Crystal record: LiCuInAlTe2S2 (P1)

This crystal was derived from Cu2InAlTe4 (I-4; itself a constructed crystal) by replacing 50% of the Cu by Li in an ordered pattern, then replacing 50% of the Te by S in an ordered pattern.

How was it computed?
Our DFT code relaxed the cell in HSE06, with our DFT code's soft PAW datasets, plane waves to 420 eV, Gaussian smearing of 0.02 eV, and energies, forces and stresses corrected to twice the k-points along each axis by r2SCAN's change. A copy was also relaxed with r2SCAN (our DFT code).

Computing times, on virtual CPUs of a shared AMD EPYC server
Method | k-points | One run
HSE06 (our DFT code) | 3×3×3 | 90 s on 1 CPU
r2SCAN (our DFT code) | 6×6×6 | 2.8 min on 1 CPU
r2SCAN+SOC (our DFT code) | 6×6×6 | 1.9 min on 4 CPUs
revPBE0 (our DFT code) | 3×3×3 | 92 s on 1 CPU
One run is the wall time to compute the 8-atom cell from scratch, at fixed geometry with those k-points, plus any analysis of its bands, orbitals and charges, which differs between methods. Semilocal runs correct the energies, forces and stresses of HSE06 (our DFT code) and revPBE0 (our DFT code) for a coarse k-mesh, and a single run's time leaves them out.

Spin-orbit coupling is left out of the properties listed below, though the crystal holds Te. The formation energy's elemental references include the S8 molecule. The HSE06 k-mesh is coarse, which can put its gap about 0.05 eV off.

What does the calculation predict?
Method | Band gap (eV) | Formation energy (eV/atom) | Volume per atom (Å³) | Harmonic-mean electron mass (m_e)
HSE06 | 2.26 | −0.803 | 24.91 | n/a
r2SCAN | 1.56 | −0.802 | 24.78 | 0.234

In HSE06 the gap is direct. vdW-DF2 typically makes a semiconductor's gap 1.0 eV too narrow. VdW-DF2 in the program VASP disagrees on the band gap, giving 0.74 eV. revPBE0 typically makes a semiconductor's gap 0.6 eV too wide. The hybrid revPBE0 in our DFT code disagrees on the band gap, giving 2.96 eV.

What is known of its stability?
At 0 K, HSE06 finds no imaginary vibration at the zone centre. Its HSE06 energy of mixing from LiCuInAlTe4 and LiCuInAlS4 in the I-4 structure is +29 meV/atom.

Where are the atoms?
Triclinic, P1 (No. 1), with a = 5.811 Å, b = 5.890 Å, c = 7.044 Å, α = 113.4°, β = 113.4°, γ = 90.1°
Al (0.242, 0.712, 0.500)
Li (0.062, 0.999, 0.000)
Cu (0.740, 0.294, 0.500)
In (0.469, 0.499, 0.000)
S (0.111, 0.614, 0.727), (0.368, 0.391, 0.273)
Te (0.622, 0.101, 0.738), (0.886, 0.891, 0.263)